Relaxed point defects in YGaO3 (P63cm)

Each is one defect in a periodic cell, named by the atoms that it adds and removes. Nearby atoms may have rearranged, and its site needn't be the most stable one. Unless it was free, the lattice is the bulk crystal's, which may come from another functional.

Y in place of one O atom (Ga18O53Y19, charge +2, atomic moments summing to 0.7 μB), loosely relaxed in r2SCAN:
90
Lattice="9.0788 5.2417 0 0 10.4833 0 0 0 11.6222" pbc="T T T"
Y 3.015 5.25 0.046
Y 0.021 10.409 0.029
Y 6.012 10.472 0.051
Y 6.056 3.515 0.199
Y 3.016 8.717 0.391
Y 0.026 6.959 0.52
Y 5.998 7.003 0.562
Y 3.007 12.169 0.573
O 4.866 5.157 1.222
O 1.832 10.379 1.246
O 8.092 14.037 1.199
O 2.115 6.869 1.267
O 5.062 8.906 1.281
O 5.23 12.207 1.292
O 1.804 3.558 1.631
O 8.279 7.176 1.632
O 8.144 10.191 1.64
O 3.05 11.886 2.935
O 5.806 7.041 2.967
O 0.125 7.131 2.955
O 3.018 8.715 3.011
O 6.727 4.664 3.056
Y 0.127 3.498 3.188
Ga 3.088 3.483 3.17
Ga 4.957 5.262 3.193
Ga 7.627 6.274 3.173
Ga 2.045 7.078 3.207
Ga 4.944 8.732 3.205
Ga 2.04 10.351 3.203
Ga 7.582 11.218 3.171
Ga 4.92 12.247 3.208
Ga 8.17 13.968 3.17
O 0.155 10.314 3.444
O 3.062 5.525 3.468
O 5.785 10.473 3.451
O 1.81 3.385 4.725
O 8.132 7.239 4.734
O 8.28 10.274 4.714
O 1.898 7.158 5.132
O 4.94 8.588 5.117
O 2.185 10.446 5.135
O 4.995 12.38 5.126
O 7.976 13.78 5.1
O 5.159 5.235 5.151
Y 3.008 5.279 5.802
Y 0.032 10.423 5.804
Y 6.007 10.455 5.813
Y 6.047 3.503 6.33
Y 0.001 6.994 6.272
Y 5.991 6.975 6.265
Y 3.015 8.729 6.326
Y 3.036 12.19 6.253
Y 9.067 8.704 6.398
O 0.902 1.623 7.079
O 3.894 3.619 7.116
O 1.125 5.168 7.084
O 7.252 5.288 7.1
O 3.941 6.832 7.136
O 0.898 8.856 7.133
O 7.023 8.861 7.085
O 4.204 10.492 7.126
O 6.986 12.038 7.121
O 0.028 6.953 8.757
O 6.036 7.011 8.752
O 3.027 8.738 8.846
O 2.991 12.19 8.75
O 6.056 3.511 8.898
Ga 1.042 1.661 8.98
Ga 3.967 3.475 8.994
Ga 1.039 5.284 8.977
Ga 7.078 5.293 8.989
Ga 4.033 6.984 9.01
Ga 1.003 8.707 9.001
Ga 6.982 8.717 8.984
O 9.07 8.7 8.961
Ga 4.027 10.484 9.009
Ga 7.086 12.167 8.99
O 0.02 10.475 9.248
O 2.993 5.252 9.252
O 6.036 10.432 9.251
O 1.147 1.785 10.88
O 3.969 3.317 10.871
O 0.861 5.279 10.865
O 6.962 5.384 10.881
O 4.138 7.067 10.88
O 1.035 8.56 10.86
O 7.035 8.575 10.883
O 3.909 10.538 10.894
O 7.194 12.237 10.859
Y 9.065 8.695 11.591

Y in place of one O atom (Ga18O53Y19, charge +4, atomic moments summing to 0.8 μB), loosely relaxed in r2SCAN:
90
Lattice="9.0788 5.2417 0 0 10.4833 0 0 0 11.6222" pbc="T T T"
Y 3.041 5.284 0.017
Y 0.027 10.465 0.034
Y 6.016 10.48 0
Y 6.056 13.979 0.347
Y 0.013 7.018 0.493
Y 6.013 7.009 0.523
Y 3.028 8.748 0.467
Y 3.05 12.203 0.481
O 4.88 5.166 1.28
O 5.11 8.937 1.324
O 1.887 10.498 1.328
O 5.188 12.108 1.255
O 8.095 14.155 1.265
O 2.093 6.839 1.358
O 1.703 3.564 1.601
O 8.257 7.136 1.608
O 8.139 10.159 1.607
O 5.827 7.021 2.944
O 3.176 12.21 2.946
O 3.025 8.736 3.001
O 9.011 12.397 2.951
O 6.016 13.914 2.988
Ga 2.699 3.51 3.175
Ga 5.138 5.218 3.194
Ga 7.616 6.197 3.173
Ga 2.045 7.042 3.197
Y 9.008 8.609 3.19
Ga 4.972 8.751 3.194
Ga 2.07 10.43 3.203
Ga 7.745 11.081 3.181
Ga 5.065 12.267 3.19
Ga 8.004 14.051 3.189
O 3.202 5.26 3.455
O 0.146 10.308 3.47
O 5.968 10.605 3.457
O 8.087 7.227 4.749
O 1.699 3.365 4.75
O 8.312 10.247 4.753
O 1.928 7.089 5.035
O 5.244 5.233 5.104
O 4.988 8.646 5.061
O 2.223 10.519 5.069
O 4.941 12.411 5.105
O 7.96 13.808 5.089
Y 3.057 5.267 5.842
Y 0.034 10.451 5.821
Y 6.019 10.501 5.849
Y 6.061 3.501 6.332
Y 0.018 7.018 6.288
Y 6.034 6.995 6.268
Y 3.038 8.745 6.274
Y 3.05 12.208 6.305
Y 0.001 3.489 6.423
O 0.914 1.634 7.091
O 3.91 3.641 7.116
O 1.152 5.209 7.086
O 7.258 5.297 7.11
O 3.958 6.86 7.087
O 0.943 8.866 7.092
O 7.019 8.879 7.087
O 4.197 10.481 7.112
O 7.022 12.055 7.111
O 0.04 7.005 8.767
O 6.022 7.015 8.759
O 3.027 8.735 8.811
O 3.027 12.209 8.773
O 6.062 3.501 8.861
Ga 1.054 1.677 8.981
O 0.002 3.496 8.958
Ga 4.015 3.498 9.003
Ga 1.05 5.312 8.979
Ga 7.078 5.288 9.004
Ga 4.037 7.006 9.001
Ga 1.024 8.735 9.008
Ga 6.98 8.733 8.979
Ga 4.027 10.477 9.005
Ga 7.092 12.213 9.001
O 3.026 5.28 9.24
O 6.037 10.472 9.235
O 0.035 10.47 9.251
O 1.154 1.807 10.869
O 4.005 3.374 10.889
O 0.893 5.337 10.87
O 6.958 5.353 10.894
O 4.116 7.111 10.907
O 1.071 8.601 10.91
O 7.035 8.579 10.868
O 3.888 10.498 10.889
O 7.205 12.275 10.886
Y 9.076 8.737 11.553

Ga in place of one O atom (Ga19O53Y18, charge +1), relaxed in r2SCAN:
90
Lattice="9.0788 5.2417 0 0 10.4833 0 0 0 11.6222" pbc="T T T"
Y 3.023 5.24 0.046
Y 6.057 10.499 0.001
Y 6.071 7.002 0.445
Y 6.026 3.498 0.473
Y 0.012 6.973 0.468
Y 9.064 8.713 0.459
Y 3.019 8.76 0.456
Y 3.004 12.208 0.467
O 8.214 6.768 1.097
O 1.701 10.514 1.126
O 2.077 3.593 1.344
O 4.92 5.245 1.329
O 2.077 6.885 1.329
O 5.138 8.899 1.253
O 7.904 10.469 1.276
O 5.108 12.08 1.279
O 8.264 14.312 1.525
Ga 0.08 10.527 2.547
O 5.996 7.067 2.965
O 3.153 8.702 2.964
O 8.989 8.701 2.987
O 3.042 12.115 2.994
O 9.009 12.12 2.968
O 5.996 13.861 2.967
Ga 1.983 3.431 3.204
Ga 5.034 5.264 3.195
Ga 2.041 6.987 3.197
Ga 5.071 8.749 3.179
Ga 8.048 10.401 3.179
Ga 4.986 12.166 3.181
Ga 7.84 13.573 3.261
O 3.022 5.233 3.423
Ga 7.884 7.065 3.36
Ga 2.222 10.321 3.408
O 6.049 10.471 3.431
O 5.225 5.257 5.041
O 1.943 7.156 5.044
O 8.03 13.912 5.034
O 1.938 3.348 5.055
O 4.976 8.615 5.092
O 8.219 10.492 5.067
O 4.977 12.363 5.068
O 7.969 7.182 5.234
O 2.252 10.488 5.263
Y 3.033 5.251 5.793
Y 6.057 10.491 5.83
Y 0.027 0.041 5.885
Y 6.042 3.503 6.293
Y 0.013 6.984 6.293
Y 6.039 7.015 6.343
Y 9.077 8.782 6.322
Y 3.072 12.255 6.334
Y 3.062 8.73 6.362
O 0.961 1.664 7.103
O 3.97 3.685 7.116
O 7.207 5.229 7.098
O 1.205 5.279 7.114
O 3.942 6.816 7.141
O 0.924 8.855 7.103
O 7.001 12.125 7.103
O 6.968 8.912 7.153
O 4.239 10.489 7.161
O 3.064 1.783 8.785
O 0.01 3.548 8.783
O 6.042 6.991 8.805
O 3.028 8.728 8.807
O 9.074 12.212 8.789
O 6.036 13.965 8.786
Ga 1.051 1.827 8.949
Ga 4.041 3.509 9.015
Ga 7.002 5.235 8.961
Ga 1.017 5.254 9.012
Ga 4.028 6.977 9.023
Ga 1.024 8.688 8.967
Ga 7.066 8.764 9.007
Ga 4.049 10.503 9.015
Ga 7.071 12.253 9.006
O 0.002 0.018 9.108
O 3.02 5.231 9.288
O 6.078 10.542 9.278
O 1.118 1.939 10.788
O 6.872 5.195 10.828
O 1.055 8.568 10.835
O 4.121 3.374 10.907
O 0.862 5.263 10.904
O 4.095 7.113 10.899
O 7.137 8.613 10.857
O 3.871 10.487 10.868
O 7.178 12.441 10.908
Y 0.004 0.041 11.318

Ga in place of one O atom (Ga19O53Y18, charge +3), loosely relaxed in r2SCAN:
90
Lattice="9.0788 5.2417 0 0 10.4833 0 0 0 11.6222" pbc="T T T"
Y 3.027 5.243 0.043
Y 3.038 1.761 0.449
Y 0.007 3.51 0.449
Y 6.036 3.492 0.448
Y 0.007 6.973 0.448
Y 6.037 6.991 0.449
Y 3.038 8.723 0.449
O 2.079 3.6 1.333
O 4.923 5.242 1.334
O 2.079 6.884 1.334
O 5.13 8.884 1.271
O 7.901 10.483 1.271
O 5.13 12.083 1.271
O 8.244 6.688 1.436
O 1.667 10.484 1.444
O 8.244 14.279 1.437
Ga 9.075 5.242 2.474
O 6.03 7.073 2.956
O 3.114 8.757 2.955
O 9.018 8.797 2.957
O 3.113 12.209 2.957
O 9.018 12.167 2.956
O 6.029 13.893 2.957
Ga 2.025 3.507 3.196
Ga 5.03 5.242 3.197
Ga 2.025 6.977 3.196
Ga 5.061 8.763 3.179
Ga 8.039 10.483 3.179
Ga 5.062 12.203 3.179
Ga 7.863 7.348 3.284
Ga 2.436 10.483 3.282
Ga 7.863 13.618 3.284
O 3.026 5.241 3.417
O 6.053 10.483 3.425
O 1.93 3.343 5.033
O 5.219 5.242 5.033
O 1.93 7.141 5.033
O 8.003 7.106 5.082
O 4.973 8.613 5.063
O 2.15 10.483 5.078
O 8.213 10.484 5.063
O 4.974 12.353 5.063
O 8.004 13.862 5.081
Y 3.026 5.241 5.806
Y 6.053 10.483 5.848
Y 0 0 5.895
Y 3.045 1.763 6.311
Y 0.005 3.519 6.312
Y 6.03 3.487 6.312
Y 0.005 6.965 6.312
Y 6.029 6.997 6.312
Y 3.045 8.72 6.311
O 0.944 1.633 7.097
O 3.945 3.65 7.116
O 1.19 5.242 7.116
O 7.193 5.242 7.097
O 3.944 6.832 7.117
O 0.944 8.85 7.097
O 6.988 8.864 7.134
O 4.182 10.484 7.133
O 6.989 12.104 7.133
O 3.036 1.771 8.814
O 0.017 3.513 8.814
O 6.029 3.5 8.813
O 0.017 6.972 8.814
O 6.029 6.985 8.813
O 3.036 8.715 8.814
Ga 1.043 1.805 8.965
Ga 4.029 3.505 9.011
Ga 1.021 5.242 9.011
Ga 6.994 5.242 8.965
Ga 4.03 6.979 9.011
Ga 1.043 8.679 8.965
Ga 7.066 8.729 9.012
Ga 4.027 10.484 9.012
Ga 7.066 12.238 9.012
O 0.001 0.001 9.122
O 3.027 5.243 9.286
O 6.053 10.485 9.281
O 1.081 1.87 10.858
O 4.107 3.37 10.912
O 0.866 5.242 10.911
O 6.918 5.242 10.858
O 4.108 7.115 10.911
O 1.082 8.612 10.858
O 7.167 8.555 10.893
O 3.825 10.484 10.894
O 7.167 12.412 10.893
Y 0 -0.001 11.319
Y 6.053 10.483 11.621

Ga in place of one O atom (Ga19O53Y18, charge +5), loosely relaxed in r2SCAN:
90
Lattice="9.0788 5.2417 0 0 10.4833 0 0 0 11.6222" pbc="T T T"
Y 0.029 3.565 0.199
Y 5.905 6.972 0.351
Y 3.038 12.212 0.41
Y 9.074 12.258 0.442
Y 6.046 13.969 0.367
Y 3.014 8.744 0.499
O 4.857 5.176 1.241
O 2.031 3.655 1.282
O 2.078 6.837 1.333
O 5.132 8.857 1.322
O 7.962 10.444 1.287
O 1.812 10.501 1.325
O 5.152 12.109 1.257
O 8.117 14.161 1.267
O 8.7 7.881 2.348
O 6.071 6.825 2.818
O 3.125 12.229 2.938
Ga 2.515 3.509 3.024
O 3.021 8.753 3.002
Ga 7.78 10.897 3.032
O 8.998 12.315 2.977
O 6.048 13.959 2.968
Ga 5.079 5.174 3.148
Ga 2.024 7.021 3.162
Ga 5.004 8.76 3.154
Ga 2.038 10.482 3.164
Ga 5.046 12.274 3.165
Ga 8.003 13.958 3.176
Ga 7.796 6.52 3.251
O 3.157 5.209 3.443
O 5.983 10.588 3.432
O 8.976 15.626 3.429
Ga 9.028 8.608 3.986
O 1.642 3.363 4.737
O 8.322 10.159 4.716
O 5.272 5.262 5.045
O 1.929 7.07 5
O 8.097 7.274 4.993
O 5.041 8.567 4.984
O 2.126 10.519 5.01
O 4.936 12.388 5.065
O 7.969 13.811 5.078
Y 3.059 5.261 5.804
Y 6.008 10.477 5.819
Y 0.007 10.436 5.864
Y 3.035 8.723 6.189
Y 0.03 7.009 6.25
Y 6.023 6.986 6.32
Y 3.039 12.174 6.28
Y 6.05 13.972 6.282
Y 9.062 8.712 6.724
O 0.964 8.836 7.039
O 0.941 1.594 7.137
O 3.885 3.61 7.063
O 1.17 5.227 7.084
O 7.235 5.286 7.102
O 3.943 6.855 7.051
O 6.961 8.884 7.148
O 4.184 10.461 7.06
O 7.021 12.026 7.063
O 0.032 7.007 8.732
O 3.032 8.725 8.735
O 6.055 3.5 8.765
O 6.002 6.987 8.807
O 3.03 12.181 8.787
Ga 1.055 8.699 8.947
Ga 1.067 1.645 9.035
O 0.003 3.49 8.962
Ga 4.024 3.487 8.956
Ga 7.062 5.239 8.988
Ga 1.06 5.343 8.988
Ga 4.001 7.007 8.962
Ga 6.957 8.72 9.047
Ga 4.022 10.445 8.986
Ga 7.076 12.218 8.958
O 3.031 5.279 9.202
O 0.04 10.416 9.193
O 6.023 10.456 9.242
O 4.066 3.359 10.821
O 0.872 5.32 10.849
O 1.124 8.569 10.845
O 7.164 12.337 10.825
O 1.04 1.798 10.912
O 6.985 5.32 10.885
O 4.065 7.149 10.866
O 7.094 8.548 10.919
O 3.858 10.45 10.876
Y 0.065 10.345 11.529
Y 3.025 5.248 11.593
Y 6.03 10.492 11.609

Ga in place of one O atom (Ga19O53Y18, charge -1), relaxed in r2SCAN:
90
Lattice="9.0788 5.2417 0 0 10.4833 0 0 0 11.6222" pbc="T T T"
Y 3.028 5.241 0.041
Y 6.078 6.991 0.468
Y 9.064 8.714 0.468
Y 3.026 8.754 0.459
Y 3.023 12.209 0.458
Y 9.064 12.239 0.457
Y 6.072 13.968 0.457
O 8.178 6.8 1.127
O 1.834 10.481 1.108
O 8.161 14.13 1.103
O 2.08 3.601 1.329
O 4.921 5.241 1.329
O 2.082 6.879 1.327
O 5.136 8.89 1.265
O 7.892 10.48 1.266
O 5.134 12.073 1.265
Ga 9.07 5.269 2.904
O 6.018 7.082 2.988
O 3.118 8.752 2.982
O 9.014 8.815 2.984
O 3.126 12.215 2.977
O 9.018 12.158 2.976
O 6.019 13.884 2.975
Ga 2 3.46 3.198
Ga 5.089 5.24 3.198
Ga 1.997 7.025 3.195
Ga 5.046 8.748 3.181
Ga 8.054 10.489 3.179
Ga 5.055 12.215 3.177
Ga 2.221 10.491 3.311
Ga 7.971 13.809 3.303
O 3.027 5.239 3.429
Ga 7.961 7.185 3.353
O 6.052 10.481 3.434
O 1.926 3.342 5.059
O 5.222 5.244 5.059
O 1.929 7.143 5.056
O 4.97 8.611 5.091
O 8.218 10.486 5.086
O 4.97 12.36 5.083
O 2.267 10.485 5.226
O 7.946 13.764 5.22
O 7.939 7.218 5.254
Y 3.026 5.242 5.783
Y 9.077 5.246 5.825
Y 6.053 10.484 5.817
Y 6.033 7.01 6.338
Y 3.048 8.735 6.325
Y 9.072 8.764 6.339
Y 3.049 12.235 6.326
Y 9.071 12.213 6.323
Y 6.04 13.962 6.323
O 0.932 1.612 7.109
O 3.934 3.672 7.124
O 1.215 5.247 7.127
O 7.219 5.241 7.109
O 3.928 6.812 7.126
O 0.929 8.875 7.106
O 6.961 8.912 7.149
O 4.232 10.485 7.143
O 6.963 12.062 7.142
O 3.046 1.76 8.777
O 0.002 3.517 8.778
O 6.033 3.485 8.777
O 0.002 6.967 8.776
O 6.033 7 8.778
O 3.047 8.726 8.776
Ga 1.028 1.778 8.969
Ga 4.03 3.503 9.009
Ga 1.019 5.242 9.012
Ga 7.025 5.241 8.969
Ga 4.03 6.98 9.012
Ga 1.03 8.703 8.966
Ga 7.055 8.747 9.005
Ga 4.049 10.483 9
Ga 7.055 12.218 8.999
O 0.002 10.481 9.176
O 3.026 5.243 9.281
O 6.054 10.481 9.262
O 1.116 1.933 10.809
O 6.845 5.243 10.809
O 1.123 8.542 10.806
O 3.888 10.482 10.849
O 7.135 12.355 10.847
O 4.103 3.373 10.882
O 0.869 5.234 10.885
O 4.111 7.107 10.884
O 7.14 8.599 10.856
Y 0.004 10.474 11.445
Y 6.054 10.481 11.614

Ga in place of one O atom (Ga19O53Y18, charge -3), relaxed in r2SCAN:
90
Lattice="9.0788 5.2417 0 0 10.4833 0 0 0 11.6222" pbc="T T T"
Y 3.03 5.258 0.042
Y 0.023 7.014 0.436
Y 3.029 1.822 0.464
Y 9.047 8.769 0.451
Y 6.042 6.968 0.599
Y 3.03 8.775 0.566
Y 6.074 13.927 0.605
O 2.004 3.693 1.173
O 8.188 6.873 1.232
O 1.805 10.533 1.179
O 7.915 10.567 1.234
O 8.244 14.112 1.228
O 2.074 6.878 1.272
O 5.125 8.925 1.268
O 5.095 11.976 1.291
O 4.851 5.216 1.399
Ga 1.374 0.799 2.899
O 6.185 7.205 2.934
O 6.244 13.905 2.912
O 3.737 2.942 2.987
O 0.025 7.018 3.003
O 3.19 8.49 3.016
O 8.94 8.903 2.968
Ga 1.855 3.267 3.156
Ga 4.7 4.566 3.184
Ga 2.03 6.96 3.223
Ga 8.02 7.145 3.177
Ga 5.146 8.727 3.208
Ga 8.091 10.572 3.196
Ga 8.064 13.972 3.168
Ga 4.692 11.793 3.251
O 8.669 5.291 3.414
O 2.772 5.247 3.47
O 6.21 10.394 3.473
Ga 2.938 10.193 4.138
O 5.151 5.136 4.957
O 1.926 3.293 5.146
O 8.052 7.166 5.107
O 5.05 8.506 5.135
O 8.276 10.515 5.144
O 8.072 13.814 5.102
O 1.964 7.152 5.154
O 5.078 12.356 5.153
Y 0.02 10.469 5.731
Y 3.005 5.201 5.761
Y 6.061 10.448 5.812
Y 6.087 6.912 6.207
Y 6.096 13.947 6.242
Y 0.018 3.487 6.305
Y 0.034 6.999 6.307
Y 3.116 12.247 6.332
Y 3.135 8.612 6.464
O 0.992 1.533 7.091
O 3.995 3.635 7.122
O 1.215 5.242 7.142
O 7.288 5.216 7.077
O 4.035 6.709 7.149
O 6.968 8.819 7.134
O 1.006 8.937 7.116
O 7.005 12.07 7.142
O 4.215 10.458 7.191
O 3.064 1.784 8.791
O 0.016 3.477 8.755
O 6.074 3.508 8.76
O 6.081 6.936 8.788
O 0.026 7.018 8.776
O 3.087 8.656 8.819
Ga 1.033 1.748 8.964
Ga 4.082 3.508 9.016
Ga 1.035 5.24 8.991
Ga 7.054 5.224 8.999
Ga 4.099 6.935 9.05
Ga 1.039 8.73 8.99
Ga 7.062 8.693 9
Ga 4.069 10.481 9.039
Ga 7.075 12.239 9.002
O 9.052 5.239 9.225
O 3.065 5.223 9.285
O 6.089 10.477 9.259
O 1.093 1.909 10.81
O 0.846 5.268 10.822
O 1.133 8.623 10.837
O 4.167 3.366 10.894
O 6.851 5.216 10.893
O 4.144 7.128 10.92
O 7.118 8.561 10.856
O 3.852 10.501 10.866
O 7.131 12.401 10.855
Y 9.05 5.259 11.55
Y 6.054 10.483 11.619

Ga in place of one O atom (Ga19O53Y18, charge +2, atomic moments summing to 0.8 μB), relaxed in r2SCAN:
90
Lattice="9.0788 5.2417 0 0 10.4833 0 0 0 11.6222" pbc="T T T"
Y 3.027 5.242 0.043
Y 6.055 10.487 0.001
Y 6.029 3.493 0.461
Y 0.011 6.967 0.46
Y 6.059 6.993 0.452
Y 3.029 8.741 0.453
Y 9.076 8.727 0.459
Y 3.021 12.224 0.46
O 8.246 6.719 1.247
O 2.078 3.599 1.338
O 4.923 5.242 1.331
O 2.079 6.884 1.331
O 5.132 8.886 1.265
O 1.695 10.501 1.261
O 7.904 10.469 1.276
O 5.116 12.078 1.276
O 8.258 14.305 1.502
Ga 0.032 0.06 2.484
O 6.017 7.068 2.959
O 3.116 8.742 2.959
O 9 8.734 2.977
O 9.013 12.137 2.96
O 3.065 12.16 2.977
O 6.007 13.873 2.961
Ga 2.01 3.482 3.201
Ga 5.037 5.254 3.196
Ga 2.031 6.988 3.196
Ga 5.057 8.755 3.18
Ga 8.04 10.43 3.18
Ga 5.015 12.177 3.18
Ga 7.885 7.187 3.336
Ga 2.283 10.418 3.329
Ga 7.846 13.587 3.268
O 3.026 5.241 3.42
O 6.049 10.474 3.429
O 1.934 3.352 5.045
O 5.223 5.252 5.038
O 1.936 7.149 5.038
O 8.026 13.902 5.045
O 4.972 8.611 5.076
O 8.216 10.489 5.065
O 4.977 12.359 5.064
O 7.981 7.154 5.183
O 2.203 10.489 5.178
Y 3.031 5.249 5.801
Y 6.055 10.486 5.839
Y 0.016 0.028 5.9
Y 3.06 1.769 6.319
Y 0.002 3.534 6.322
Y 6.037 3.496 6.299
Y 0.01 6.976 6.3
Y 6.034 7.007 6.334
Y 3.052 8.729 6.332
O 0.957 1.655 7.101
O 3.961 3.67 7.115
O 7.198 5.233 7.1
O 1.198 5.266 7.116
O 3.941 6.827 7.13
O 0.933 8.851 7.1
O 6.977 8.891 7.147
O 4.211 10.487 7.145
O 6.996 12.117 7.115
O 3.053 1.777 8.798
O 0.015 3.531 8.799
O 6.033 3.487 8.801
O 0.004 6.969 8.802
O 6.037 6.985 8.811
O 3.032 8.722 8.811
Ga 1.051 1.816 8.955
Ga 4.036 3.506 9.013
Ga 1.019 5.248 9.013
Ga 6.998 5.234 8.965
Ga 4.03 6.979 9.018
Ga 1.035 8.678 8.965
Ga 7.068 8.742 9.012
Ga 4.038 10.492 9.012
Ga 7.068 12.242 9.009
O 0.005 0.007 9.109
O 3.024 5.237 9.287
O 6.067 10.511 9.281
O 1.101 1.903 10.818
O 6.901 5.214 10.844
O 1.068 8.585 10.846
O 4.115 3.372 10.91
O 0.864 5.25 10.91
O 4.107 7.113 10.906
O 7.155 8.578 10.878
O 3.85 10.485 10.879
O 7.173 12.424 10.904
Y 0.01 0.018 11.309

Ga in place of one O atom (Ga19O53Y18, charge +4, atomic moments summing to 0.7 μB), loosely relaxed in r2SCAN:
90
Lattice="9.0788 5.2417 0 0 10.4833 0 0 0 11.6222" pbc="T T T"
Y 3.027 5.242 0.047
Y 3.049 1.769 0.442
Y 0.009 3.524 0.442
Y 6.023 3.486 0.442
Y 0.008 6.959 0.442
Y 6.023 6.996 0.442
Y 3.048 8.715 0.442
O 2.076 3.594 1.336
O 4.929 5.242 1.336
O 2.076 6.889 1.336
O 5.133 8.889 1.262
O 7.895 10.483 1.263
O 5.132 12.078 1.263
O 8.253 6.673 1.506
O 1.652 10.484 1.508
O 8.253 14.294 1.506
Ga -0.001 0 2.401
O 6.019 7.087 2.954
O 3.129 8.756 2.954
O 9.01 8.813 2.955
O 3.129 12.209 2.956
O 9.01 12.152 2.955
O 6.02 13.878 2.955
Ga 2.03 3.516 3.194
Ga 5.02 5.242 3.194
Ga 2.03 6.968 3.194
Ga 5.065 8.772 3.171
Ga 8.029 10.483 3.172
Ga 5.065 12.194 3.172
Ga 7.821 7.419 3.292
Ga 2.515 10.482 3.292
Ga 7.823 13.548 3.292
O 3.026 5.241 3.411
O 6.053 10.483 3.424
O 1.932 3.346 5.024
O 5.216 5.242 5.024
O 8.046 7.029 5.042
O 1.932 7.138 5.024
O 2.064 10.483 5.041
O 8.048 13.938 5.041
O 4.978 8.621 5.058
O 8.203 10.483 5.059
O 4.978 12.346 5.059
Y 3.027 5.241 5.806
Y 6.053 10.483 5.86
Y 0 0 6.05
Y 3.046 1.771 6.296
Y 0.012 3.523 6.297
Y 6.022 3.489 6.297
Y 0.012 6.96 6.297
Y 6.022 6.994 6.297
Y 3.046 8.711 6.296
O 0.965 1.671 7.113
O 3.949 3.645 7.109
O 1.183 5.242 7.109
O 7.151 5.242 7.114
O 3.949 6.838 7.109
O 0.965 8.813 7.114
O 7 8.844 7.122
O 4.16 10.483 7.122
O 7 12.123 7.122
O 3.04 1.776 8.824
O 0.019 3.521 8.824
O 6.022 3.499 8.824
O 0.019 6.965 8.824
O 6.023 6.988 8.824
O 3.041 8.709 8.824
Ga 1.058 1.831 8.978
Ga 4.029 3.506 9.008
Ga 1.022 5.242 9.008
Ga 6.965 5.243 8.978
Ga 4.029 6.979 9.008
Ga 1.059 8.653 8.978
Ga 7.068 8.726 9.008
Ga 4.023 10.484 9.008
Ga 7.068 12.242 9.008
O 0.001 0.001 9.087
O 3.027 5.243 9.282
O 6.053 10.485 9.266
O 1.076 1.862 10.873
O 4.104 3.375 10.916
O 0.871 5.241 10.916
O 6.928 5.242 10.872
O 4.105 7.11 10.916
O 7.172 8.546 10.894
O 1.076 8.621 10.873
O 3.815 10.484 10.894
O 7.171 12.421 10.894
Y 0 0 11.276
Y 6.053 10.484 11.611

Ga in place of one O atom (Ga19O53Y18, charge -2, atomic moments summing to 0.7 μB), loosely relaxed in r2SCAN:
90
Lattice="9.0788 5.2417 0 0 10.4833 0 0 0 11.6222" pbc="T T T"
Y 3.013 5.258 0.013
Y 0.006 6.999 0.436
Y 9.053 8.757 0.446
Y 3.053 1.812 0.525
Y 6.045 6.981 0.495
Y 6.053 13.938 0.529
Y 3.024 8.767 0.584
O 1.986 3.739 1.207
O 7.931 10.529 1.231
O 4.883 5.231 1.319
O 2.061 6.843 1.273
O 8.133 6.882 1.258
O 5.165 8.886 1.291
O 1.799 10.53 1.269
O 5.198 12.007 1.258
O 8.159 14.08 1.26
O 3.356 2.395 2.762
Ga 1.297 0.811 2.971
O 0.02 6.995 3.003
O 6.062 6.997 2.977
O 3.148 8.446 2.99
O 9.031 8.885 2.987
O 6.049 13.902 2.979
Ga 1.96 3.543 3.163
Ga 5.054 5.166 3.191
Ga 2.025 6.938 3.213
Ga 8.025 7.064 3.191
Ga 5.12 8.748 3.205
Ga 8.137 10.539 3.196
Ga 4.964 12.035 3.206
Ga 7.959 13.888 3.187
O 3.004 5.26 3.444
O 8.567 5.16 3.458
O 6.266 10.442 3.463
Ga 3.087 10.203 4.048
O 1.961 3.355 5.098
O 5.225 5.211 5.058
O 1.963 7.105 5.131
O 8.004 7.165 5.102
O 5.043 8.506 5.128
O 8.294 10.495 5.147
O 5.04 12.377 5.133
O 8.011 13.75 5.119
Y 9.059 15.686 5.739
Y 3.048 5.213 5.794
Y 6.071 10.457 5.802
Y 0.033 3.483 6.284
Y 0.028 6.975 6.319
Y 6.102 6.956 6.301
Y 3.086 12.249 6.323
Y 6.087 13.944 6.292
Y 3.094 8.624 6.45
O 0.982 1.532 7.07
O 3.97 3.618 7.127
O 1.23 5.228 7.142
O 7.292 5.214 7.105
O 0.985 8.924 7.105
O 6.993 8.861 7.135
O 6.989 12.057 7.146
O 4.01 6.754 7.164
O 4.195 10.46 7.154
O 3.049 1.76 8.786
O 0.029 3.46 8.757
O 6.057 3.505 8.774
O 0.029 7.019 8.773
O 6.079 6.955 8.794
O 3.058 8.687 8.81
Ga 1.035 1.735 8.978
Ga 4.06 3.493 9.019
Ga 1.035 5.233 8.986
Ga 7.066 5.224 9
Ga 4.081 6.956 9.05
Ga 1.026 8.738 9.001
Ga 7.081 8.721 8.993
Ga 4.042 10.48 9.036
Ga 7.069 12.232 8.998
O 9.077 15.72 9.24
O 3.069 5.229 9.274
O 6.056 10.473 9.252
O 1.097 1.887 10.846
O 0.842 5.262 10.813
O 7.134 8.566 10.84
O 7.142 12.388 10.837
O 4.133 3.358 10.89
O 6.879 5.221 10.871
O 4.117 7.151 10.908
O 1.123 8.627 10.867
O 3.853 10.483 10.89
Y 9.062 5.247 11.586
Y 6.065 10.473 11.605
